Relaxed structures from a DFT study of one H2 molecule on free-standing pristine monolayer InSe

They can include metastable forms, forms that only their symmetry keeps from distorting, and reference structures, such as a clean host or a free molecule. Many lattices were held, and may come from another functional. Learned potentials proposed many of the starting structures, and made any amorphous part.

A sheet (2 H, 32 In and 32 Se atoms), relaxed in r2SCAN+rVV10:
66
Lattice="16.0413 0 0 -8.0206 13.8922 0 0 0 19" pbc="T T F"
Se 2.004 1.155 5.291
Se 6.014 1.156 5.29
Se 10.025 1.155 5.289
Se 14.035 1.152 5.296
Se -0.001 4.628 5.29
Se 4.009 4.628 5.29
Se 8.019 4.628 5.288
Se 12.03 4.629 5.288
Se -2.006 8.103 5.288
Se 2.006 8.102 5.29
Se 6.015 8.102 5.29
Se 10.025 8.102 5.288
Se -4.012 11.576 5.289
Se 0 11.575 5.29
Se 4.013 11.576 5.295
Se 8.017 11.576 5.295
In -0.001 2.314 6.583
In 4.009 2.313 6.582
In 8.02 2.314 6.58
In 12.029 2.314 6.58
In -2.006 5.788 6.579
In 2.004 5.787 6.58
In 6.014 5.786 6.58
In 10.024 5.786 6.579
In -4.011 9.26 6.58
In 0 9.26 6.58
In 4.01 9.259 6.583
In 8.02 9.259 6.581
In -6.016 12.733 6.583
In -2.006 12.733 6.58
In 2.005 12.733 6.582
In 6.015 12.732 6.594
In 0.001 2.312 9.363
In 4.009 2.311 9.363
In 8.02 2.312 9.361
In 12.029 2.312 9.361
In -2.006 5.785 9.36
In 2.004 5.784 9.361
In 6.014 5.784 9.361
In 10.025 5.785 9.36
In -4.011 9.258 9.361
In 0 9.257 9.361
In 4.01 9.258 9.363
In 8.02 9.258 9.362
In -6.016 12.73 9.364
In -2.005 12.731 9.361
In 2.005 12.729 9.362
In 6.015 12.73 9.375
Se 2.004 1.153 10.656
Se 6.015 1.154 10.653
Se 10.025 1.154 10.653
Se 14.035 1.159 10.656
Se -0.001 4.628 10.653
Se 4.009 4.627 10.653
Se 8.02 4.627 10.652
Se 12.03 4.628 10.652
Se -2.006 8.1 10.652
Se 2.004 8.099 10.653
Se 6.015 8.1 10.654
Se 10.026 8.099 10.652
Se -4.01 11.573 10.654
Se -0.001 11.572 10.653
Se 4.007 11.571 10.659
Se 8.024 11.57 10.658
H 5.921 13.122 13.54
H 6.196 12.454 13.712

A sheet (2 H, 32 In and 32 Se atoms), relaxed in r2SCAN+rVV10:
66
Lattice="16.0413 0 0 -8.0206 13.8922 0 0 0 19" pbc="T T F"
Se 2.009 1.159 5.334
Se 6.02 1.158 5.333
Se 10.029 1.157 5.332
Se 14.041 1.157 5.335
Se 0.004 4.631 5.335
Se 4.014 4.632 5.333
Se 8.025 4.632 5.332
Se 12.037 4.633 5.331
Se -2.001 8.104 5.335
Se 2.009 8.105 5.336
Se 6.018 8.106 5.332
Se 10.031 8.105 5.33
Se -4.006 11.578 5.334
Se 0.004 11.577 5.336
Se 4.014 11.578 5.335
Se 8.024 11.579 5.334
In 0.005 2.316 6.628
In 4.015 2.317 6.624
In 8.025 2.317 6.624
In 12.034 2.317 6.621
In -2 5.789 6.626
In 2.009 5.789 6.627
In 6.02 5.79 6.624
In 10.031 5.79 6.622
In -4.006 9.263 6.625
In 0.004 9.262 6.628
In 4.014 9.262 6.627
In 8.026 9.262 6.622
In -6.011 12.736 6.625
In -2.001 12.736 6.627
In 2.009 12.735 6.626
In 6.019 12.735 6.628
In 0.004 2.315 9.409
In 4.012 2.315 9.405
In 8.022 2.317 9.405
In 12.032 2.316 9.402
In -2.003 5.787 9.408
In 2.007 5.788 9.408
In 6.017 5.789 9.404
In 10.029 5.789 9.403
In -4.009 9.261 9.406
In 0.002 9.261 9.409
In 4.012 9.261 9.408
In 8.024 9.26 9.402
In -6.013 12.735 9.406
In -2.004 12.735 9.408
In 2.007 12.734 9.408
In 6.017 12.733 9.409
Se 2.01 1.157 10.7
Se 6.018 1.159 10.697
Se 10.028 1.159 10.696
Se 14.036 1.159 10.695
Se 0.002 4.63 10.7
Se 4.014 4.631 10.697
Se 8.024 4.632 10.695
Se 12.032 4.63 10.696
Se -2.004 8.103 10.699
Se 2.007 8.103 10.7
Se 6.019 8.104 10.696
Se 10.028 8.103 10.696
Se -4.009 11.576 10.699
Se 0.002 11.577 10.699
Se 4.012 11.577 10.7
Se 8.024 11.573 10.696
H 15.62 0.232 13.663
H -7.868 13.651 13.67

A sheet (2 H, 32 In and 32 Se atoms), relaxed in r2SCAN+rVV10:
66
Lattice="16.0413 0 0 -8.0206 13.8922 0 0 0 19" pbc="T T F"
Se 0.001 4.693 6.737
Se 3.957 11.545 6.742
Se 10.024 1.149 6.816
Se 6.02 1.15 6.817
Se 4.008 4.635 6.818
Se 8.022 4.629 6.831
Se 12.037 4.634 6.814
Se -2.005 8.104 6.824
Se 2.006 8.104 6.826
Se 6.01 8.104 6.819
Se 10.034 8.103 6.815
Se -3.96 11.548 6.758
Se -0.001 11.576 6.825
Se 14.051 1.149 6.899
Se 1.997 1.155 6.89
Se 8.02 11.584 6.889
In 4.03 2.324 8.117
In 8.023 2.306 8.113
In 12.015 2.324 8.114
In 0.007 2.435 8.107
In -1.992 5.785 8.104
In 1.994 5.786 8.105
In 6.011 5.791 8.112
In 10.035 5.79 8.111
In 8.024 9.238 8.117
In -4.006 9.265 8.11
In 0 9.261 8.113
In 4.007 9.271 8.108
In -5.924 12.68 8.102
In -2.007 12.728 8.112
In 2.012 12.723 8.107
In 5.918 12.669 8.106
H 15.669 0.17 9.524
H -7.699 13.766 9.484
In 4.03 2.326 10.891
In 8.023 2.307 10.895
In 12.015 2.324 10.886
In 0.007 2.438 10.894
In -1.993 5.787 10.895
In 1.993 5.787 10.896
In 6.011 5.792 10.893
In 10.035 5.791 10.893
In 8.023 9.239 10.891
In -4.007 9.267 10.898
In -0.001 9.262 10.891
In 4.006 9.271 10.898
In -5.928 12.683 10.905
In -2.008 12.73 10.9
In 2.011 12.724 10.898
In 5.916 12.667 10.897
Se 14.051 1.149 12.1
Se 1.995 1.158 12.115
Se 8.017 11.584 12.117
Se 10.027 1.15 12.188
Se 6.02 1.153 12.193
Se 4.006 4.637 12.186
Se 8.023 4.631 12.174
Se 12.038 4.634 12.186
Se -2.005 8.103 12.18
Se 2.005 8.104 12.177
Se 6.009 8.105 12.188
Se 10.034 8.102 12.191
Se 0 11.576 12.182
Se 0 4.695 12.263
Se -3.963 11.55 12.251
Se 3.956 11.545 12.263

A sheet (2 H, 32 In and 32 Se atoms), relaxed in r2SCAN+rVV10:
66
Lattice="16.0413 0 0 -8.0206 13.8922 0 0 0 19" pbc="T T F"
H -7.815 13.64 5.339
H 15.679 0.222 5.394
Se 2.006 1.157 8.289
Se 6.017 1.159 8.294
Se 10.026 1.159 8.295
Se 14.033 1.16 8.293
Se 0 4.631 8.291
Se 4.011 4.631 8.293
Se 8.022 4.631 8.296
Se 12.029 4.631 8.295
Se -2.005 8.103 8.293
Se 2.005 8.104 8.292
Se 6.016 8.103 8.295
Se 10.026 8.102 8.295
Se -4.01 11.576 8.292
Se 0 11.577 8.292
Se 4.01 11.577 8.29
Se 8.021 11.573 8.291
In 0.001 2.314 9.581
In 4.01 2.315 9.583
In 8.021 2.316 9.587
In 12.03 2.317 9.588
In -2.005 5.788 9.584
In 2.005 5.788 9.583
In 6.016 5.788 9.586
In 10.026 5.789 9.589
In -4.01 9.261 9.585
In 0 9.261 9.584
In 4.01 9.262 9.583
In 8.021 9.261 9.586
In -6.016 12.735 9.582
In -2.005 12.735 9.583
In 2.005 12.735 9.583
In 6.016 12.734 9.58
In 0.001 2.315 12.362
In 4.011 2.315 12.364
In 8.022 2.316 12.368
In 12.031 2.316 12.368
In -2.004 5.788 12.365
In 2.007 5.788 12.364
In 6.017 5.788 12.367
In 10.027 5.789 12.37
In -4.008 9.262 12.366
In 0.001 9.261 12.365
In 4.011 9.262 12.364
In 8.023 9.262 12.367
In -6.015 12.735 12.363
In -2.004 12.735 12.364
In 2.006 12.734 12.365
In 6.016 12.735 12.362
Se 2.006 1.157 13.655
Se 6.016 1.157 13.656
Se 10.027 1.157 13.659
Se 14.038 1.157 13.656
Se 0.002 4.63 13.655
Se 4.011 4.63 13.656
Se 8.021 4.631 13.661
Se 12.033 4.631 13.66
Se -2.003 8.104 13.657
Se 2.007 8.103 13.656
Se 6.016 8.104 13.657
Se 10.028 8.105 13.659
Se -4.01 11.578 13.655
Se 0.001 11.577 13.656
Se 4.012 11.577 13.656
Se 8.021 11.578 13.656
